Relaxed crystal structures

In2Ge2O7 (C2/m), relaxed in PBE:
{"group": "C2/m", "cell": {"a": 6.763, "b": 8.971, "c": 5.01, "beta": 102.56}, "sites": [["In", "4g", 0, 0.3078, 0], ["Ge", "4i", 0.2337, 0, 0.4051], ["O", "2c", 0, 0, 0.5], ["O", "4i", 0.4102, 0, 0.7259], ["O", "8j", 0.2394, 0.1654, 0.2104]]}

Hf2GeO6 (C2/c), relaxed in PBE:
{"group": "C2/c", "cell": {"a": 11.568, "b": 4.94, "c": 7.695, "beta": 114.02}, "sites": [["Ge", "4e", 0, 0.0376, 0.25], ["Hf", "8f", 0.3304, 0.0032, 0.9318], ["O", "8f", 0.0052, 0.2694, 0.4333], ["O", "8f", 0.8657, 0.8184, 0.1444], ["O", "8f", 0.7779, 0.3407, 0.1633]]}

Hf2GeO6 (P-1), relaxed in PBE:
{"group": "P-1", "cell": {"a": 5.151, "b": 5.939, "c": 7.802, "alpha": 111.95, "beta": 84.14, "gamma": 72.26}, "sites": [["Ge", "2i", 0.6873, 0.2201, 0.9298], ["Hf", "2i", 0.0108, 0.4932, 0.2717], ["Hf", "2i", 0.6197, 0.1403, 0.3691], ["O", "2i", 0.8018, 0.2348, 0.1427], ["O", "2i", 0.6605, 0.9009, 0.8016], ["O", "2i", 0.3072, 0.42, 1.022], ["O", "2i", 0.9721, 0.1469, 0.7325], ["O", "2i", 0.3879, 0.2202, 0.6287], ["O", "2i", 0.776, 0.438, 0.5145]]}

Lu3GeO5N (Cmc21), relaxed in PBE:
{"group": "Cmc2_1", "cell": {"a": 8.75, "b": 11.114, "c": 5.342}, "sites": [["Lu", "8b", 0.1884, 0.0978, 0.45], ["Lu", "4a", 0, 0.4011, 0.4045], ["Ge", "4a", 0, 0.1903, -0.0099], ["N", "4a", 0, 0.0419, 0.1304], ["O", "4a", 0, 0.2194, 0.6545], ["O", "8b", 0.1555, 0.2676, 0.1529], ["O", "8b", 0.3411, -0.0175, 0.6804]]}

NaGeTaO5 (C2/c), relaxed in PBE:
{"group": "C2/c", "cell": {"a": 7.028, "b": 8.987, "c": 7.513, "beta": 115.39}, "sites": [["Na", "4e", 0, 0.1763, 0.25], ["Ta", "4b", 0.5, 0, 0.5], ["Ge", "4e", 0, 0.1799, 0.75], ["O", "4e", 0.5, 0.0628, 0.75], ["O", "8f", 0.1979, 0.0566, 0.9045], ["O", "8f", 0.4118, 0.2084, 0.3947]]}

Hf2GeO6 (C2/c), relaxed in PBE:
{"group": "C2/c", "cell": {"a": 14.739, "b": 5.138, "c": 5.36, "beta": 95.98}, "sites": [["Ge", "4e", 0, 0.7159, 0.25], ["Hf", "8f", 0.1581, 0.2167, 0.2799], ["O", "8f", 0.0849, 0.5522, 0.0849], ["O", "8f", 0.0786, 0.9285, 0.4354], ["O", "8f", 0.2612, 0.4708, 0.3998]]}

Bi2GeO4F2 (I4/mmm), relaxed in PBE:
{"group": "I4/mmm", "cell": {"a": 3.811, "c": 15.534}, "sites": [["Ge", "2a", 0, 0, 0], ["Bi", "4e", 0, 0, 0.3344], ["O", "4c", 0, 0.5, 0], ["O", "4d", 0, 0.5, 0.25], ["F", "4e", 0, 0, 0.1234]]}

Bi2GeO4F2 (I4/mmm), relaxed in PBE:
{"group": "I4/mmm", "cell": {"a": 3.891, "c": 16.214}, "sites": [["Ge", "2a", 0, 0, 0], ["Bi", "4e", 0, 0, 0.3284], ["F", "4c", 0, 0.5, 0], ["O", "4d", 0, 0.5, 0.25], ["O", "4e", 0, 0, 0.1086]]}

Hf3Ge2O10 (P-1), relaxed in PBE:
{"group": "P-1", "cell": {"a": 4.928, "b": 6.238, "c": 6.622, "alpha": 84.73, "beta": 65.93, "gamma": 65.91}, "sites": [["Ge", "2i", 0.7228, 0.1767, 0.8807], ["Hf", "2i", 0.86, 0.4161, 0.2663], ["Hf", "1f", 0.5, 0, 0.5], ["O", "2i", 0.7591, 0.1674, 0.1407], ["O", "2i", 0.7538, 0.93, 0.737], ["O", "2i", 0.302, 0.3866, 0.9649], ["O", "2i", 0.0183, 0.2809, 0.6839], ["O", "2i", 0.4379, 0.7009, 0.4664]]}

Hf3Ge2O10 (P1), no spin, relaxed in PBE:
{"group": "P1", "cell": {"a": 5.13, "b": 6.053, "c": 7.435, "alpha": 89.1, "beta": 60.37, "gamma": 68.64}, "sites": [["Ge", "1a", 0.7228, 0.1767, 0.8807], ["Ge", "1a", 0.3063, 0.8058, 0.0897], ["Hf", "1a", 0.8453, 0.4294, 0.2459], ["Hf", "1a", 0.1697, 0.58, 0.7448], ["Hf", "1a", 0.4749, 0.0354, 0.4021], ["O", "1a", 0.7258, 0.1866, 0.1266], ["O", "1a", 0.294, 0.7943, 0.8608], ["O", "1a", 0.7914, 0.8914, 0.7808], ["O", "1a", 0.2254, 0.0834, 0.2376], ["O", "1a", 0.3093, 0.3668, 0.9499], ["O", "1a", 0.7036, 0.6096, 0.0448], ["O", "1a", 0.0299, 0.2674, 0.6823], ["O", "1a", 0.9589, 0.7454, 0.2836], ["O", "1a", 0.417, 0.7203, 0.4686], ["O", "1a", 0.5827, 0.2877, 0.5023]]}

Hf2GeO6 (C2/c), relaxed in PBE:
{"group": "C2/c", "cell": {"a": 4.918, "b": 15.183, "c": 5.348, "beta": 86.74}, "sites": [["Ge", "4e", 0, 0.0789, 0.25], ["Hf", "4e", 0, 0.4168, 0.25], ["Hf", "4e", 0, 0.7377, 0.25], ["O", "8f", 0.2491, 0.017, 0.4156], ["O", "8f", 0.7771, 0.154, 0.4309], ["O", "8f", 0.2884, 0.1784, 0.5865]]}
